Relaxed structures from a DFT study of the reaction O-H* + Ru(EtCp)2 → O-Ru(EtCp)* + EtCpH (first ligand exchange) on hydroxylated α-Al2O3(0001), with 15.3 bridging OH per nm²

They can include metastable forms and reference structures, such as a clean host or a free molecule. Learned potentials proposed many of the starting structures, and made any amorphous part.

A slab (Al49C14H39O84Ru), relaxed in r2SCAN+rVV10 with the first 35 atoms held:
187
Lattice="12.5758 0 0 -6.2879 10.891 0 0 0 27.5" pbc="T T F"
Al 0.001 0 6
Al 8.085 1.556 6
Al 3.594 3.112 6
Al -0.897 4.668 6
Al 7.187 6.224 6
Al 2.696 7.78 6
Al -1.796 9.335 6
O 11.002 0.59 6.137
O 1.299 1.069 6.137
O 3.871 1.453 6.137
O 6.511 2.146 6.137
O 9.383 2.625 6.137
O -0.621 3.009 6.137
O 2.019 3.702 6.137
O 4.892 4.181 6.137
O 7.464 4.565 6.137
O -2.472 5.258 6.137
O 0.401 5.737 6.137
O 2.972 6.121 6.137
O 5.612 6.814 6.137
O -4.091 7.293 6.137
O -1.519 7.677 6.137
O 1.121 8.369 6.137
O 3.994 8.848 6.137
O 6.565 9.233 6.137
O -3.37 9.925 6.137
O -0.498 10.404 6.137
O 2.074 10.789 6.137
Al 5.391 1.038 7.002
Al 0.899 2.594 7.002
Al 8.984 4.149 7.002
Al 4.492 5.705 7.002
Al 0.001 7.261 7.002
Al -4.491 8.817 7.002
Al 3.594 10.373 7.002
Al 2.695 0.519 7.281
Al 10.78 2.075 7.281
Al 6.289 3.631 7.281
Al 1.797 5.187 7.28
Al -2.694 6.743 7.281
Al 5.39 8.299 7.281
Al 0.899 9.854 7.28
O 4.275 0.065 8.28
O 6.789 0.559 8.278
O 9.598 0.933 8.28
O -0.216 1.621 8.282
O 2.297 2.114 8.277
O 5.106 2.488 8.278
O 7.868 3.177 8.282
O 10.382 3.67 8.279
O 0.614 4.044 8.278
O 3.377 4.733 8.28
O 5.891 5.227 8.278
O 8.699 5.6 8.279
O -1.114 6.289 8.28
O 1.399 6.783 8.277
O 4.209 7.156 8.277
O 6.969 7.845 8.282
O -3.093 8.338 8.277
O -0.284 8.712 8.277
O 2.479 9.401 8.279
O 4.992 9.895 8.278
O -4.775 10.268 8.279
Al 3.593 3.11 9.148
Al 2.697 7.779 9.147
Al -1.796 9.334 9.149
Al 8.086 1.554 9.153
Al -0.896 4.667 9.151
Al 7.188 6.222 9.151
Al -6.287 10.89 9.153
Al 5.387 1.038 9.611
Al 0.895 2.593 9.612
Al 8.981 4.149 9.612
Al 4.489 5.705 9.61
Al -0.002 7.261 9.61
Al -4.495 8.818 9.611
Al 3.591 10.374 9.611
O 8.359 0.121 10.463
O 11.185 0.478 10.472
O 1.112 0.964 10.468
O 3.868 1.676 10.462
O 6.693 2.033 10.47
O 9.197 2.52 10.469
O -0.621 3.233 10.469
O 2.199 3.587 10.467
O 4.708 4.074 10.46
O 7.462 4.788 10.465
O -2.288 5.144 10.468
O 0.214 5.632 10.465
O 2.97 6.345 10.459
O 5.793 6.7 10.472
O 8.298 7.187 10.464
O -1.522 7.9 10.461
O 1.303 8.259 10.464
O 3.81 8.744 10.462
O 6.563 9.457 10.466
O -3.188 9.813 10.467
O -0.686 10.299 10.464
Al 2.695 0.518 11.388
Al 10.78 2.074 11.392
Al 6.289 3.628 11.388
Al 1.797 5.186 11.393
Al -2.695 6.741 11.384
Al 5.392 8.298 11.391
Al 0.896 9.853 11.385
Al 12.554 0.022 11.727
Al 8.062 1.575 11.725
Al 3.572 3.128 11.715
Al -0.917 4.686 11.722
Al 7.166 6.242 11.722
Al 2.676 7.793 11.71
Al -1.821 9.356 11.719
O 6.937 0.441 12.608
O 9.604 1.098 12.57
O -0.423 1.543 12.633
O 2.452 2.001 12.618
O 5.111 2.66 12.572
O 7.662 3.098 12.629
O -2.044 3.558 12.614
O 0.618 4.225 12.592
O 3.177 4.656 12.595
O 6.044 5.112 12.618
H 3.922 5.278 12.601
O 8.708 5.768 12.569
O -1.314 6.217 12.619
O 1.553 6.67 12.603
H -0.566 6.84 12.607
O 4.213 7.335 12.576
O 6.772 7.767 12.622
O -2.944 8.223 12.608
H 7.525 8.381 12.643
O -0.281 8.883 12.569
O 2.283 9.325 12.61
O 5.145 9.779 12.62
H 3.031 9.946 12.621
O -4.767 10.437 12.57
O -2.219 10.877 12.626
H 4.824 0.598 12.651
H 0.329 2.159 12.665
H 8.418 3.71 12.651
H 7.317 0.162 13.445
H 2.867 1.702 13.431
H -1.646 3.27 13.439
H 6.448 4.811 13.436
H -2.551 7.949 13.441
H 5.545 9.49 13.445
H 9.768 1.339 13.481
H 5.258 2.933 13.478
H 0.761 4.556 13.482
H 8.872 6.034 13.473
H 1.895 6.429 13.473
H 4.316 7.65 13.476
H -0.158 9.136 13.484
H -4.6 10.695 13.476
H 1.596 8.502 14.508
H 4.312 5.775 14.574
H -0.259 6.552 14.763
H 2.459 3.892 14.933
H 5.997 7.436 15.031
H 3.176 10.127 15.052
C 1.226 8.094 15.44
C 3.896 5.49 15.527
H 8.095 0.196 15.617
C 0.255 7.049 15.573
H 4.655 8.456 15.579
C 2.907 4.477 15.722
C 5.587 7.973 15.889
C 2.753 10.631 15.924
H 9.721 0.543 16.213
H 6.301 8.754 16.156
Ru 2.132 6.384 16.485
C 1.622 8.518 16.748
C 4.27 6.017 16.803
C 0.055 6.817 16.968
C 2.662 4.371 17.125
C 5.324 7.044 17.07
C 2.531 9.667 17.086
H 6.258 6.534 17.34
H -0.62 6.095 17.402
H 3.496 9.297 17.443
H 1.969 3.695 17.6
C 0.9 7.715 17.688
C 3.501 5.319 17.789
H 2.093 10.214 17.927
H 5.037 7.625 17.953
H 0.97 7.794 18.763
H 3.55 5.484 18.855

A slab (Al49C14H39O84Ru), relaxed in r2SCAN+rVV10 with the first 35 atoms held:
187
Lattice="12.5758 0 0 -6.2879 10.891 0 0 0 27.5" pbc="T T F"
Al 0.001 0 6
Al 8.085 1.556 6
Al 3.594 3.112 6
Al -0.897 4.668 6
Al 7.187 6.224 6
Al 2.696 7.78 6
Al -1.796 9.335 6
O 11.002 0.59 6.137
O 1.299 1.069 6.137
O 3.871 1.453 6.137
O 6.511 2.146 6.137
O 9.383 2.625 6.137
O -0.621 3.009 6.137
O 2.019 3.702 6.137
O 4.892 4.181 6.137
O 7.464 4.565 6.137
O -2.472 5.258 6.137
O 0.401 5.737 6.137
O 2.972 6.121 6.137
O 5.612 6.814 6.137
O -4.091 7.293 6.137
O -1.519 7.677 6.137
O 1.121 8.369 6.137
O 3.994 8.848 6.137
O 6.565 9.233 6.137
O -3.37 9.925 6.137
O -0.498 10.404 6.137
O 2.074 10.789 6.137
Al 5.391 1.038 7.002
Al 0.899 2.594 7.002
Al 8.984 4.149 7.002
Al 4.492 5.705 7.002
Al 0.001 7.261 7.002
Al -4.491 8.817 7.002
Al 3.594 10.373 7.002
Al 2.695 0.519 7.281
Al 10.78 2.075 7.281
Al 6.289 3.631 7.281
Al 1.797 5.187 7.28
Al -2.694 6.743 7.28
Al 5.39 8.299 7.281
Al 0.899 9.854 7.281
O 4.275 0.065 8.28
O 6.789 0.559 8.279
O 9.598 0.933 8.28
O -0.216 1.621 8.282
O 2.297 2.114 8.277
O 5.106 2.488 8.278
O 7.868 3.177 8.281
O 10.382 3.67 8.278
O 0.614 4.044 8.278
O 3.376 4.733 8.279
O 5.891 5.227 8.278
O 8.699 5.6 8.279
O -1.114 6.289 8.28
O 1.399 6.783 8.277
O 4.209 7.157 8.278
O 6.969 7.845 8.281
O -3.093 8.338 8.277
O -0.283 8.712 8.278
O 2.479 9.401 8.28
O 4.992 9.895 8.278
O -4.775 10.268 8.279
Al 3.594 3.11 9.148
Al -0.897 4.667 9.15
Al 2.697 7.779 9.15
Al -1.796 9.333 9.15
Al 8.086 1.554 9.152
Al 7.187 6.222 9.151
Al -6.287 10.89 9.153
Al 5.388 1.037 9.611
Al 0.895 2.593 9.611
Al 8.98 4.149 9.611
Al 4.489 5.705 9.61
Al -0.001 7.262 9.61
Al -4.495 8.818 9.611
Al 3.591 10.374 9.612
O 8.36 0.121 10.466
O 11.185 0.479 10.471
O 1.112 0.965 10.468
O 3.868 1.675 10.462
O 6.694 2.033 10.469
O 9.197 2.521 10.468
O -0.621 3.233 10.467
O 2.199 3.586 10.467
O 4.708 4.074 10.46
O 7.461 4.788 10.465
O -2.289 5.143 10.466
O 0.215 5.631 10.464
O 2.971 6.346 10.46
O 5.793 6.7 10.472
O 8.298 7.187 10.463
O -1.522 7.899 10.46
O 1.304 8.26 10.467
O 3.808 8.745 10.465
O 6.563 9.457 10.465
O -3.188 9.813 10.467
O -0.685 10.298 10.466
Al 2.695 0.517 11.386
Al 10.78 2.075 11.39
Al 6.288 3.629 11.388
Al 1.798 5.186 11.392
Al -2.697 6.74 11.38
Al 5.391 8.298 11.391
Al 0.898 9.853 11.391
Al 12.554 0.021 11.726
Al 8.062 1.576 11.724
Al 3.572 3.127 11.714
Al -0.916 4.686 11.719
Al 7.165 6.242 11.722
Al 2.675 7.796 11.717
Al -1.821 9.355 11.72
O 6.934 0.444 12.607
H 4.825 0.597 12.649
O 9.603 1.102 12.572
O -0.423 1.543 12.632
O 2.453 1.999 12.619
O 5.11 2.661 12.572
O 7.662 3.098 12.629
O -2.041 3.559 12.615
O 0.62 4.224 12.589
O 3.177 4.655 12.596
O 6.042 5.113 12.617
H 3.924 5.276 12.597
O 8.708 5.767 12.568
O -1.314 6.22 12.61
O 1.554 6.669 12.604
H -0.571 6.848 12.584
O 4.214 7.332 12.575
O 6.771 7.766 12.622
O -2.944 8.222 12.608
H 7.524 8.381 12.644
O -0.281 8.878 12.567
O 2.277 9.321 12.628
O 5.144 9.779 12.616
H 3.028 9.94 12.647
O -4.768 10.437 12.57
O -2.219 10.877 12.626
H 0.329 2.159 12.661
H 8.416 3.712 12.65
H 7.301 0.169 13.45
H 2.877 1.693 13.425
H -1.633 3.272 13.436
H 6.443 4.814 13.437
H -2.553 7.946 13.44
H 5.534 9.495 13.446
H 9.766 1.374 13.474
H 5.256 2.935 13.477
H 0.775 4.536 13.483
H 8.872 6.034 13.472
H 1.894 6.423 13.473
H 4.326 7.648 13.473
H -0.141 9.107 13.487
H -4.601 10.699 13.475
H 4.205 5.738 14.58
H -0.198 6.502 14.595
H 1.605 8.517 14.736
H 2.458 3.762 14.974
H 5.873 7.433 14.999
C 3.825 5.431 15.54
C 0.218 6.923 15.498
H 4.471 8.396 15.508
C 1.156 8.003 15.579
C 2.893 4.37 15.754
C 5.424 7.97 15.838
H 6.095 8.795 16.089
Ru 2.032 6.236 16.524
C 4.192 5.984 16.807
C -0.109 6.529 16.829
H 3.142 9.502 16.897
C 5.204 7.062 17.044
C 1.4 8.288 16.962
H -0.789 5.738 17.106
C 2.679 4.255 17.161
H 6.159 6.596 17.318
H 1.687 10.348 17.369
C 2.236 9.407 17.501
H 2.032 3.544 17.652
C 0.615 7.366 17.728
C 3.476 5.249 17.808
H 4.899 7.655 17.91
H 0.577 7.313 18.805
H 3.537 5.418 18.874
C 2.602 9.247 18.971
H 3.081 8.282 19.148
H 3.285 10.034 19.292
H 1.717 9.299 19.607

A slab (Al49C14H39O84Ru), relaxed in r2SCAN+rVV10 with the first 35 atoms held:
187
Lattice="12.5758 0 0 -6.2879 10.891 0 0 0 27.5" pbc="T T F"
Al 0.001 0 6
Al 8.085 1.556 6
Al 3.594 3.112 6
Al -0.897 4.668 6
Al 7.187 6.224 6
Al 2.696 7.78 6
Al -1.796 9.335 6
O 11.002 0.59 6.137
O 1.299 1.069 6.137
O 3.871 1.453 6.137
O 6.511 2.146 6.137
O 9.383 2.625 6.137
O -0.621 3.009 6.137
O 2.019 3.702 6.137
O 4.892 4.181 6.137
O 7.464 4.565 6.137
O -2.472 5.258 6.137
O 0.401 5.737 6.137
O 2.972 6.121 6.137
O 5.612 6.814 6.137
O -4.091 7.293 6.137
O -1.519 7.677 6.137
O 1.121 8.369 6.137
O 3.994 8.848 6.137
O 6.565 9.233 6.137
O -3.37 9.925 6.137
O -0.498 10.404 6.137
O 2.074 10.789 6.137
Al 5.391 1.038 7.002
Al 0.899 2.594 7.002
Al 8.984 4.149 7.002
Al 4.492 5.705 7.002
Al 0.001 7.261 7.002
Al -4.491 8.817 7.002
Al 3.594 10.373 7.002
Al 2.695 0.519 7.28
Al 10.78 2.075 7.281
Al 6.289 3.631 7.281
Al 1.797 5.187 7.28
Al -2.694 6.743 7.281
Al 5.391 8.298 7.281
Al 0.899 9.854 7.28
O 4.275 0.065 8.28
O 6.789 0.559 8.278
O 9.598 0.933 8.279
O -0.217 1.621 8.282
O 2.297 2.114 8.277
O 5.106 2.488 8.277
O 7.869 3.177 8.281
O 10.382 3.671 8.279
O 0.614 4.044 8.278
O 3.377 4.732 8.279
O 5.891 5.228 8.278
O 8.7 5.6 8.28
O -1.115 6.289 8.28
O 1.398 6.783 8.276
O 4.209 7.156 8.277
O 6.97 7.844 8.282
O -3.093 8.338 8.278
O -0.284 8.712 8.278
O 2.479 9.401 8.279
O 4.993 9.895 8.278
O -4.775 10.268 8.279
Al 3.593 3.11 9.147
Al 2.697 7.778 9.145
Al 8.086 1.554 9.152
Al -0.897 4.667 9.152
Al 7.188 6.222 9.153
Al -1.796 9.334 9.15
Al -6.287 10.889 9.153
Al 5.388 1.038 9.611
Al 0.894 2.593 9.611
Al 8.981 4.15 9.613
Al 4.49 5.705 9.609
Al -0.003 7.262 9.61
Al -4.495 8.818 9.612
Al 3.591 10.374 9.612
O 8.359 0.122 10.462
O 11.185 0.478 10.472
O 1.112 0.964 10.468
O 3.868 1.676 10.462
O 6.694 2.034 10.468
O 9.197 2.52 10.468
O -0.621 3.233 10.469
O 2.198 3.586 10.466
O 4.708 4.073 10.459
O 7.462 4.789 10.465
O -2.289 5.146 10.47
O 0.213 5.632 10.464
O 2.969 6.345 10.454
O 5.794 6.7 10.473
O 8.298 7.188 10.468
O -1.521 7.9 10.464
O 1.303 8.258 10.465
O 3.81 8.743 10.462
O 6.564 9.456 10.467
O -3.187 9.813 10.468
O -0.685 10.299 10.464
Al 2.695 0.518 11.387
Al 10.78 2.074 11.392
Al 6.289 3.629 11.388
Al 1.795 5.184 11.387
Al -2.694 6.741 11.389
Al 5.391 8.298 11.392
Al 0.898 9.854 11.385
Al 12.554 0.022 11.726
Al 8.063 1.576 11.724
Al 3.573 3.128 11.713
Al -0.919 4.687 11.723
Al 7.165 6.244 11.725
Al 2.675 7.792 11.708
Al -1.819 9.356 11.72
O 6.933 0.444 12.603
H 4.824 0.601 12.649
O 9.603 1.098 12.572
O -0.423 1.542 12.633
O 2.453 2.002 12.618
O 5.11 2.661 12.571
O 7.663 3.097 12.629
O -2.045 3.556 12.613
O 0.617 4.225 12.593
O 3.177 4.659 12.587
O 6.045 5.11 12.617
H 3.919 5.285 12.593
O 8.707 5.768 12.571
O -1.316 6.213 12.63
O 1.554 6.665 12.6
H -0.565 6.832 12.633
O 4.211 7.328 12.571
O 6.765 7.766 12.632
O -2.943 8.224 12.61
O -0.279 8.884 12.574
O 2.283 9.325 12.607
O 5.144 9.778 12.617
H 3.034 9.943 12.633
O -4.768 10.438 12.571
O -2.219 10.878 12.626
H 0.328 2.158 12.666
H 8.418 3.71 12.651
H 7.52 8.379 12.652
H 7.301 0.169 13.446
H 2.869 1.704 13.43
H -1.645 3.272 13.439
H 6.454 4.808 13.433
H -2.552 7.95 13.443
H 5.55 9.483 13.436
H 9.765 1.351 13.48
H 5.256 2.933 13.478
H 0.743 4.576 13.477
H 8.869 6.032 13.476
H 1.911 6.405 13.459
H 4.323 7.601 13.483
H -0.154 9.151 13.486
H -4.601 10.702 13.475
H 1.691 8.333 14.397
H 4.427 5.625 14.603
H 2.397 3.893 14.821
H -0.291 6.606 15.067
C 1.415 8.023 15.395
H 8.321 0.143 15.475
C 3.961 5.32 15.528
C 2.877 4.394 15.649
C 0.366 7.12 15.756
H 3.83 9.336 15.817
C 8.84 0.062 16.433
H 9.637 0.809 16.45
H 5.532 7.45 16.412
Ru 2.272 6.329 16.496
C 2.038 8.503 16.588
C 3.113 9.542 16.619
C 4.354 5.739 16.837
C 2.59 4.241 17.038
H 6.439 6.083 17.013
H 8.123 0.308 17.219
C 5.505 6.643 17.151
C 0.334 7.042 17.183
H 1.822 3.612 17.464
H 3.666 9.482 17.56
C 1.361 7.895 17.695
C 3.498 5.066 17.77
H -0.346 6.444 17.772
C 5.472 7.22 18.56
H 4.521 7.721 18.749
H 6.277 7.942 18.706
H 1.592 8.052 18.739
H 3.528 5.169 18.844
H 5.591 6.436 19.31

A slab (Al49C14H39O84Ru), relaxed in r2SCAN+rVV10 with the first 35 atoms held:
187
Lattice="12.5758 0 0 -6.2879 10.891 0 0 0 27.5" pbc="T T F"
Al 0.001 0 6
Al 8.085 1.556 6
Al 3.594 3.112 6
Al -0.897 4.668 6
Al 7.187 6.224 6
Al 2.696 7.78 6
Al -1.796 9.335 6
O 11.002 0.59 6.137
O 1.299 1.069 6.137
O 3.871 1.453 6.137
O 6.511 2.146 6.137
O 9.383 2.625 6.137
O -0.621 3.009 6.137
O 2.019 3.702 6.137
O 4.892 4.181 6.137
O 7.464 4.565 6.137
O -2.472 5.258 6.137
O 0.401 5.737 6.137
O 2.972 6.121 6.137
O 5.612 6.814 6.137
O -4.091 7.293 6.137
O -1.519 7.677 6.137
O 1.121 8.369 6.137
O 3.994 8.848 6.137
O 6.565 9.233 6.137
O -3.37 9.925 6.137
O -0.498 10.404 6.137
O 2.074 10.788 6.137
Al 5.39 1.038 7.002
Al 0.899 2.594 7.002
Al 8.984 4.149 7.002
Al 4.492 5.705 7.002
Al 0.001 7.261 7.002
Al -4.49 8.817 7.002
Al 3.594 10.373 7.002
Al 2.695 0.519 7.281
Al 10.78 2.075 7.281
Al 6.289 3.631 7.281
Al 1.797 5.187 7.281
Al -2.694 6.742 7.281
Al 5.39 8.299 7.281
Al 0.899 9.854 7.28
O 4.275 0.065 8.28
O 6.789 0.559 8.278
O 9.598 0.933 8.28
O -0.216 1.621 8.282
O 2.297 2.114 8.277
O 5.106 2.488 8.278
O 7.868 3.177 8.282
O 10.382 3.67 8.279
O 0.614 4.044 8.279
O 3.377 4.733 8.28
O 5.891 5.227 8.278
O 8.7 5.6 8.279
O -1.114 6.289 8.281
O 1.399 6.783 8.277
O 4.209 7.156 8.278
O 6.969 7.845 8.282
O -3.093 8.338 8.278
O -0.284 8.712 8.278
O 2.479 9.401 8.279
O 4.992 9.895 8.278
O -4.775 10.268 8.28
Al 3.593 3.11 9.149
Al 2.697 7.779 9.147
Al -1.795 9.334 9.149
Al 8.086 1.554 9.153
Al -0.897 4.667 9.152
Al 7.188 6.222 9.151
Al -6.287 10.89 9.153
Al 5.388 1.038 9.611
Al 0.895 2.594 9.612
Al 8.981 4.149 9.613
Al 4.489 5.705 9.61
Al -0.002 7.261 9.61
Al -4.495 8.818 9.612
Al 3.591 10.374 9.612
O 8.359 0.121 10.464
O 11.185 0.478 10.472
O 1.112 0.965 10.468
O 3.868 1.676 10.463
O 6.693 2.033 10.47
O 9.197 2.52 10.469
O -0.621 3.233 10.469
O 2.199 3.587 10.468
O 4.708 4.074 10.461
O 7.462 4.788 10.465
O -2.288 5.144 10.468
O 0.215 5.631 10.466
O 2.971 6.345 10.459
O 5.793 6.7 10.473
O 8.298 7.187 10.464
O -1.522 7.9 10.462
O 1.303 8.259 10.465
O 3.809 8.744 10.462
O 6.563 9.457 10.466
O -3.188 9.813 10.467
O -0.685 10.299 10.464
Al 2.695 0.518 11.387
Al 10.78 2.074 11.392
Al 6.289 3.629 11.389
Al 1.797 5.186 11.393
Al -2.695 6.741 11.385
Al 5.392 8.298 11.391
Al 0.897 9.853 11.386
Al 12.554 0.022 11.727
Al 8.062 1.576 11.725
Al 3.572 3.128 11.715
Al -0.917 4.686 11.723
Al 7.166 6.242 11.722
Al 2.675 7.793 11.711
Al -1.821 9.355 11.719
O 6.937 0.441 12.61
O 9.604 1.099 12.571
O -0.423 1.543 12.633
O 2.453 2 12.619
O 5.111 2.66 12.572
O 7.662 3.098 12.629
O -2.043 3.558 12.614
O 0.619 4.224 12.591
O 3.177 4.656 12.598
O 6.043 5.113 12.617
H 3.923 5.277 12.604
O 8.708 5.768 12.57
O -1.314 6.217 12.62
O 1.554 6.67 12.603
H -0.567 6.84 12.609
O 4.213 7.336 12.577
O 6.771 7.767 12.622
O -2.944 8.223 12.609
H 7.525 8.381 12.643
O -0.282 8.883 12.57
O 2.283 9.324 12.612
O 5.145 9.779 12.619
H 3.032 9.945 12.622
O -4.767 10.436 12.57
O -2.219 10.877 12.626
H 4.825 0.598 12.65
H 0.328 2.159 12.664
H 8.417 3.71 12.652
H 7.319 0.163 13.446
H 2.87 1.698 13.43
H -1.645 3.27 13.439
H 6.445 4.813 13.437
H -2.551 7.948 13.441
H 5.542 9.493 13.446
H 9.767 1.343 13.481
H 5.26 2.931 13.478
H 0.767 4.546 13.482
H 8.872 6.034 13.474
H 1.897 6.426 13.472
H 4.313 7.66 13.474
H -0.162 9.142 13.484
H -4.6 10.696 13.476
H 1.576 8.489 14.512
H 4.321 5.807 14.573
H -0.253 6.515 14.764
H 2.503 3.895 14.953
H 5.982 7.508 15.018
H 3.079 10.181 15.054
C 1.207 8.079 15.443
C 3.915 5.52 15.53
C 0.252 7.019 15.576
H 4.608 8.495 15.553
H 7.983 0.204 15.66
C 2.945 4.491 15.737
C 5.553 8.042 15.87
C 2.659 10.66 15.941
H 6.243 8.846 16.131
H 9.61 0.586 16.23
Ru 2.139 6.387 16.49
C 4.284 6.063 16.802
C 1.595 8.509 16.753
C 0.055 6.783 16.969
C 2.707 4.39 17.141
C 5.315 7.116 17.058
C 2.486 9.672 17.091
H 6.261 6.631 17.33
H -0.607 6.049 17.403
H 3.468 9.318 17.418
H 2.025 3.707 17.624
C 0.884 7.695 17.691
C 3.53 5.358 17.795
H 5.015 7.697 17.937
H 2.056 10.194 17.952
H 0.954 7.773 18.767
H 3.578 5.535 18.86

A slab (Al49C7H29O84Ru), relaxed in r2SCAN+rVV10 with the first 35 atoms held:
170
Lattice="12.5758 0 0 -6.2879 10.891 0 0 0 27.5" pbc="T T F"
Al 0.001 0 6
Al 8.085 1.556 6
Al 3.594 3.112 6
Al -0.897 4.668 6
Al 7.187 6.224 6
Al 2.696 7.78 6
Al -1.796 9.335 6
O 11.002 0.59 6.137
O 1.299 1.069 6.137
O 3.871 1.453 6.137
O 6.511 2.146 6.137
O 9.383 2.625 6.137
O -0.621 3.009 6.137
O 2.019 3.702 6.137
O 4.892 4.181 6.137
O 7.464 4.565 6.137
O -2.472 5.258 6.137
O 0.401 5.737 6.137
O 2.972 6.121 6.137
O 5.612 6.814 6.137
O -4.091 7.293 6.137
O -1.519 7.677 6.137
O 1.121 8.369 6.137
O 3.994 8.848 6.137
O 6.565 9.233 6.137
O -3.37 9.925 6.137
O -0.498 10.404 6.137
O 2.074 10.789 6.137
Al 5.391 1.038 7.002
Al 0.899 2.594 7.002
Al 8.984 4.149 7.002
Al 4.492 5.705 7.002
Al 0.001 7.261 7.002
Al -4.491 8.817 7.002
Al 3.594 10.373 7.002
Al 2.695 0.52 7.28
Al 10.781 2.077 7.282
Al 6.289 3.631 7.281
Al 1.795 5.186 7.28
Al -2.694 6.741 7.279
Al 5.391 8.299 7.281
Al 0.9 9.855 7.28
O 4.28 0.065 8.284
O 6.79 0.557 8.283
O 9.6 0.932 8.28
O -0.214 1.62 8.279
O 2.3 2.112 8.272
O 5.109 2.488 8.281
O 7.867 3.174 8.281
O 10.379 3.67 8.276
O 0.613 4.047 8.278
O 3.379 4.734 8.279
O 5.888 5.225 8.278
O 8.697 5.6 8.277
O -1.12 6.294 8.274
O 1.4 6.788 8.275
O 4.207 7.156 8.28
O 6.969 7.845 8.278
O -3.092 8.338 8.279
O -0.284 8.715 8.283
O 2.479 9.401 8.284
O 4.994 9.895 8.281
O -4.772 10.267 8.277
Al 3.594 3.106 9.145
Al 7.187 6.22 9.149
Al 2.696 7.779 9.148
Al -1.801 9.335 9.15
Al 0.007 0.001 9.155
Al 8.091 1.556 9.152
Al -0.906 4.669 9.164
Al 5.392 1.034 9.616
Al 0.892 2.594 9.611
Al 8.982 4.149 9.616
Al 4.49 5.705 9.611
Al -0.01 7.273 9.598
Al -4.493 8.818 9.609
Al 3.604 10.376 9.612
O 2.219 3.588 10.443
O 0.195 5.66 10.436
O 8.37 0.12 10.463
O 11.192 0.484 10.473
O 1.121 0.965 10.462
O 3.876 1.672 10.466
O 6.695 2.026 10.476
O 9.196 2.52 10.471
O -0.62 3.236 10.456
O 4.701 4.08 10.478
O 7.454 4.783 10.46
O -2.287 5.137 10.47
O 2.964 6.337 10.468
O 5.795 6.704 10.464
O 8.291 7.182 10.457
O -1.523 7.897 10.474
O 1.307 8.251 10.48
O 3.82 8.738 10.464
O 6.572 9.462 10.464
O -3.18 9.814 10.463
O -0.673 10.288 10.481
Al 1.745 5.169 11.328
Al 2.703 0.515 11.394
Al 10.789 2.091 11.396
Al 6.288 3.625 11.393
Al -2.721 6.715 11.373
Al 5.415 8.309 11.393
Al 0.926 9.849 11.372
Al -0.014 0.041 11.729
Al 8.068 1.573 11.726
Al 3.569 3.133 11.714
Al 7.147 6.24 11.721
Al 2.733 7.786 11.719
Al -1.816 9.339 11.715
Al -0.866 4.691 11.77
O 6.949 0.414 12.615
O 9.607 1.107 12.577
O -0.407 1.565 12.626
O 2.447 2.007 12.588
O 5.101 2.662 12.578
O 7.656 3.089 12.634
O -2.019 3.56 12.63
O 0.674 4.319 12.553
O 3.156 4.683 12.633
O 6.03 5.106 12.609
O 8.676 5.747 12.555
O -1.41 6.198 12.643
O 4.256 7.309 12.556
O 6.777 7.771 12.622
O -2.972 8.227 12.582
H 7.543 8.37 12.636
O -0.268 8.814 12.617
O 2.287 9.307 12.613
O 5.148 9.789 12.605
O -4.762 10.445 12.572
O -2.204 10.856 12.634
H 4.822 0.597 12.662
H 0.321 2.215 12.66
H 8.406 3.708 12.658
H 3.899 5.315 12.669
O 1.627 6.681 12.678
H 3.036 9.927 12.657
H -0.808 6.938 12.761
H 0.837 7.226 12.793
H 7.375 0.145 13.434
H -1.582 3.286 13.442
H 6.432 4.824 13.435
H 5.52 9.501 13.442
H 9.771 1.395 13.475
H 2.761 1.786 13.466
H 5.264 2.93 13.483
H 8.894 5.951 13.463
H 4.365 7.495 13.488
H -2.692 7.978 13.464
H -0.161 9.227 13.478
H -4.598 10.703 13.478
Ru 1.618 5.051 14.229
H 4.851 4.771 14.842
H 3.607 2.581 15.37
H 0.877 2.676 15.619
H -0.861 4.784 15.591
H 5.837 3.553 15.693
C 1.127 3.72 15.758
C 4.967 4.211 15.773
C 0.207 4.829 15.751
C 2.449 4.246 15.985
C 0.972 6.022 15.971
H 0.574 7.027 15.992
C 3.696 3.423 16.067
C 2.349 5.668 16.158
H 3.158 6.349 16.376
H 5.177 4.931 16.566
H 3.765 2.973 17.066
